Relaxed structures: Im-3m Li(110) on P63/mmc NiAs(10-10)

4 cells of Li(110) on 2 of NiAs(10-10), with [1-11] along [1-21-3]; the film is strained by +3.4% and +1.8% in the plane and −2.5% along its normal. The learned potential PET-MAD placed the film on the substrate, for up to three pairs of terminations. DFT then relaxed up to 6 Å on each side of the interface, with the rest of the substrate held and the rest of the film rigid, and the same atoms of each slab alone.

The interface (As16Li20Ni16), relaxed in r2SCAN+rVV10:
52
Lattice="3.5935 4.9992 0 -3.5935 4.9992 0 0 0 35.84" pbc="T T F"
As -0.001 1.246 6.943
As 0 6.245 6.943
Ni -1.8 5.035 7.998
Ni 1.794 5.035 7.998
Ni -1.796 7.456 7.995
Ni 1.798 7.456 7.995
As -0.002 3.748 8.792
As -0.002 8.747 8.792
As -1.797 6.249 9.986
As 1.797 6.249 9.986
Ni 0.001 2.506 10.953
Ni -0.001 4.992 10.953
Ni 0.001 7.505 10.953
Ni -0.001 9.992 10.953
As -1.797 3.749 11.981
As 1.797 3.749 11.981
As 0 1.25 13.018
As 0 6.249 13.018
Ni -1.797 2.505 14.045
Ni 1.797 2.505 14.046
Ni -1.797 4.997 14.044
Ni 1.797 4.997 14.045
As 0 3.751 15.063
As 0 8.75 15.063
As -1.797 6.253 16.139
As 1.797 6.252 16.139
Ni 0.001 0.001 17.102
Ni -0.001 2.507 17.104
Ni 0 5 17.102
Ni 0 7.506 17.104
As -1.797 3.755 18.125
As 1.797 3.755 18.122
Li -1.798 6.256 18.89
Li 1.797 6.256 18.89
Li 0.002 3.778 19.783
Li -0.002 8.772 19.783
Li 0 1.302 21.873
Li -0.001 6.301 21.875
Li -1.797 3.807 22.055
Li 1.796 3.809 22.061
Li 0 3.848 24.349
Li -1.797 6.347 24.349
Li 1.796 6.347 24.349
Li 0 8.847 24.349
Li -0.001 1.333 26.722
Li -1.798 3.832 26.722
Li 1.796 3.832 26.722
Li -0.001 6.332 26.722
Li -0.004 3.848 29.047
Li -1.801 6.348 29.047
Li 1.793 6.348 29.047
Li -0.004 8.847 29.047

The strained slab of Im-3m Li(110) alone (Li20), relaxed in r2SCAN+rVV10:
20
Lattice="3.5935 4.9992 0 -3.5935 4.9992 0 0 0 22.4" pbc="T T F"
Li -0.004 3.874 6.505
Li -1.801 6.374 6.505
Li 1.793 6.374 6.505
Li -0.004 8.873 6.505
Li -0.001 1.361 8.829
Li -1.798 3.861 8.829
Li 1.796 3.861 8.829
Li -0.001 6.36 8.829
Li 0 3.873 11.197
Li -1.797 6.372 11.197
Li 1.797 6.372 11.197
Li 0 8.872 11.197
Li -0.001 1.357 13.57
Li -1.797 3.857 13.57
Li 1.796 3.857 13.57
Li -0.001 6.357 13.57
Li -0.004 3.873 15.895
Li -1.8 6.373 15.895
Li 1.793 6.373 15.895
Li -0.004 8.872 15.895
